Relaxed crystal structures

HfTi6N7 (R-3), relaxed in r2SCAN:
{"group": "R-3", "cell": {"a": 8.009, "c": 7.438}, "sites": [["Hf", "3a", 0, 0, 0], ["Ti", "18f", 0.4336, 0.1457, -0.0072], ["N", "3b", 0, 0, 0.5], ["N", "18f", 0.425, 0.1388, 0.5024]]}
